Relaxed structures: Fm-3m Au(111) on Fd-3m MgIn2S4(100)

15 cells of Au(111) on 2 of MgIn2S4(100), with [31-4] along [001]; the film is strained by +4.7% and +0.8% in the plane and −3.5% along its normal. The learned potential PET-MAD placed the film on the substrate, for up to three pairs of terminations. DFT then relaxed up to 6 Å on each side of the interface, with the rest of the substrate held and the rest of the film rigid, and the same atoms of each slab alone.

The interface (Au75In28Mg14S56), relaxed in r2SCAN+rVV10:
173
Lattice="7.6116 7.6116 0 -7.6116 7.6116 0 0 0 43.2" pbc="T T F"
S -1.969 8.127 6.538
S 5.643 8.127 6.538
S 2.024 3.241 6.986
S 2.024 10.852 6.986
In -3.771 9.385 7.31
In 3.841 9.384 7.31
Mg -1.042 7.675 8.677
Mg 6.57 7.675 8.677
In 1.961 3.844 9.428
S -3.677 5.583 9.429
S 3.935 5.583 9.429
In 1.961 11.455 9.428
S -0.015 5.63 9.683
S -0.015 13.241 9.683
S -0.105 2.088 9.79
S -3.714 9.556 9.845
S 3.897 9.556 9.845
S -0.105 9.7 9.79
In -1.958 3.881 10.043
In -1.958 11.492 10.043
Mg -3.769 7.392 11.084
Mg 3.842 7.392 11.084
S 1.859 3.845 12.172
S 1.859 11.456 12.172
In 0.074 1.936 12.374
In 0.106 5.737 12.367
S -1.729 7.595 12.449
S 5.882 7.595 12.449
In 0.074 9.547 12.374
In 0.106 13.349 12.367
S -1.71 3.853 12.519
S -5.771 7.635 12.454
S 1.84 7.635 12.454
S -1.71 11.465 12.519
Mg -3.806 3.806 13.725
Mg 3.806 3.806 13.725
S 0 1.8 14.998
S 0 5.811 14.998
S 0 9.412 14.998
S 0 13.423 14.998
S -3.806 5.812 15.143
S 3.806 5.811 15.143
In -5.709 7.612 15.071
In -1.903 7.612 15.071
In 1.903 7.612 15.071
In 5.709 7.612 15.071
S -3.806 9.412 15.143
S 3.806 9.412 15.143
Mg 0 3.806 16.416
Mg 0 11.417 16.416
S -5.606 7.612 17.689
S -2.006 7.612 17.689
S 2.006 7.612 17.689
S 5.606 7.612 17.689
S -2.006 3.806 17.834
S 2.006 3.806 17.834
In -3.806 5.709 17.762
In 3.806 5.709 17.762
In -3.806 9.514 17.762
In 3.806 9.514 17.762
S -2.006 11.417 17.834
S 2.006 11.417 17.834
Mg 0 0 19.107
Mg 0 7.612 19.107
S 0.017 2.035 20.43
In -1.89 3.868 20.423
S -3.806 5.637 20.387
S 3.801 5.63 20.396
S -3.778 9.664 20.385
S 3.782 9.678 20.375
In 1.923 3.832 20.476
S 0.015 9.66 20.468
In -1.888 11.486 20.467
In 1.898 11.479 20.488
S 0.048 5.62 20.558
S 0.016 13.26 20.595
Mg -3.684 7.657 21.777
Mg 3.737 7.674 21.759
In -0.108 1.85 22.952
S -1.829 3.78 22.99
In -0.068 9.427 23
S -1.813 11.411 23.11
S 1.735 3.702 23.153
In 0.005 5.695 23.231
S -5.797 7.633 23.171
S 5.751 7.626 23.207
S 1.684 11.417 23.195
S -1.736 7.559 23.264
In -0.105 13.344 23.284
S 1.806 7.611 23.355
Mg -3.827 3.869 24.475
Mg 3.747 3.838 24.638
In 3.692 6.803 25.101
In -4.625 7.517 25.393
S -2.924 9.425 25.602
S 4.202 9.395 25.645
S -0.416 5.048 25.786
S -0.283 13.866 25.906
Au -2.676 5.641 26.121
Au -6.878 8.124 27.165
Au 0.538 3.409 27.346
Au 2.978 4.966 27.279
Au 0.544 6.617 27.331
Au 0.578 12.157 27.342
Au 5.396 6.401 27.423
Au 3.141 10.964 27.375
Au -1.806 1.826 27.479
Au 0.494 9.433 27.505
Au -4.607 9.709 27.451
Au -1.998 11.052 27.527
Au -1.926 7.945 27.613
Au 2.93 8.022 27.55
Au -4.75 6.203 27.676
Au 1.295 1.885 29.645
Au -1.179 3.416 29.684
Au -3.669 4.814 29.727
Au 1.325 4.923 29.681
Au -1.253 6.309 29.688
Au 3.868 6.438 29.723
Au -3.793 7.95 29.706
Au 6.432 7.943 29.692
Au 3.923 9.482 29.741
Au 1.395 11 29.72
Au -1.184 12.55 29.704
Au -6.37 6.462 29.77
Au 1.264 7.885 29.761
Au -1.226 9.517 29.803
Au -3.772 11.085 29.751
Au -0.406 1.864 31.988
Au -2.943 3.386 31.988
Au 2.131 3.386 31.988
Au -0.406 4.908 31.988
Au 4.669 4.908 31.988
Au -2.943 6.431 31.988
Au 2.131 6.431 31.988
Au -5.48 7.953 31.988
Au -0.406 7.953 31.988
Au 4.669 7.953 31.988
Au -2.943 9.475 31.988
Au 2.131 9.475 31.988
Au -0.406 10.998 31.988
Au 2.131 12.52 31.988
Au -0.406 14.042 31.988
Au 0.425 3.385 34.27
Au -2.113 4.907 34.27
Au 2.962 4.907 34.27
Au -4.65 6.429 34.27
Au 0.425 6.429 34.27
Au 5.499 6.429 34.27
Au -7.187 7.952 34.27
Au -2.113 7.952 34.27
Au 2.962 7.952 34.27
Au -4.65 9.474 34.27
Au 0.425 9.474 34.27
Au 5.499 9.474 34.27
Au -2.113 10.996 34.27
Au 2.962 10.996 34.27
Au 0.425 12.518 34.27
Au 1.257 1.865 36.598
Au -1.28 3.388 36.598
Au -3.817 4.91 36.598
Au 1.257 4.91 36.598
Au -6.354 6.433 36.598
Au -1.28 6.433 36.598
Au 3.794 6.433 36.598
Au -3.817 7.955 36.598
Au 1.257 7.955 36.598
Au 6.331 7.955 36.598
Au -1.28 9.477 36.598
Au 3.794 9.477 36.598
Au -3.817 10.999 36.598
Au 1.257 10.999 36.598
Au -1.28 12.522 36.598

The strained slab of Fm-3m Au(111) alone (Au75), relaxed in r2SCAN+rVV10:
75
Lattice="7.6116 7.6116 0 -7.6116 7.6116 0 0 0 22.4" pbc="T T F"
Au 0.49 3.397 6.674
Au -2.046 4.921 6.674
Au 3.026 4.923 6.674
Au -4.585 6.442 6.674
Au 0.491 6.445 6.674
Au 5.563 6.443 6.674
Au -7.122 7.965 6.673
Au -2.048 7.965 6.674
Au 3.027 7.968 6.674
Au -4.585 9.486 6.674
Au 0.488 9.49 6.674
Au 5.564 9.488 6.674
Au -2.05 11.011 6.674
Au 3.027 11.011 6.674
Au 0.489 12.532 6.673
Au 1.313 1.877 8.946
Au -1.223 3.4 8.946
Au -3.76 4.922 8.946
Au 1.313 4.922 8.946
Au -6.298 6.444 8.946
Au -1.223 6.445 8.946
Au 3.85 6.445 8.946
Au -3.761 7.966 8.946
Au 1.313 7.968 8.946
Au 6.388 7.966 8.946
Au -1.225 9.489 8.946
Au 3.851 9.49 8.946
Au -3.762 11.012 8.946
Au 1.313 11.011 8.947
Au -1.224 12.534 8.946
Au -0.403 1.879 11.198
Au -2.941 3.401 11.198
Au 2.134 3.401 11.198
Au -0.403 4.923 11.198
Au 4.671 4.923 11.198
Au -2.941 6.445 11.198
Au 2.134 6.445 11.198
Au -5.478 7.968 11.198
Au -0.403 7.968 11.198
Au 4.671 7.968 11.198
Au -2.941 9.49 11.198
Au 2.134 9.49 11.198
Au -0.403 11.012 11.198
Au 2.134 12.535 11.198
Au -0.403 14.057 11.198
Au 0.427 3.399 13.479
Au -2.11 4.922 13.479
Au 2.964 4.922 13.479
Au -4.647 6.444 13.479
Au 0.427 6.444 13.479
Au 5.501 6.444 13.479
Au -7.185 7.966 13.479
Au -2.11 7.966 13.479
Au 2.964 7.966 13.479
Au -4.647 9.489 13.479
Au 0.427 9.489 13.479
Au 5.501 9.488 13.479
Au -2.11 11.011 13.479
Au 2.964 11.011 13.479
Au 0.427 12.533 13.479
Au 1.259 1.88 15.808
Au -1.278 3.403 15.808
Au -3.815 4.925 15.808
Au 1.259 4.925 15.808
Au -6.352 6.447 15.808
Au -1.278 6.447 15.808
Au 3.797 6.447 15.808
Au -3.815 7.97 15.808
Au 1.259 7.97 15.808
Au 6.334 7.969 15.808
Au -1.278 9.492 15.808
Au 3.797 9.492 15.808
Au -3.815 11.014 15.808
Au 1.259 11.014 15.808
Au -1.278 12.536 15.808
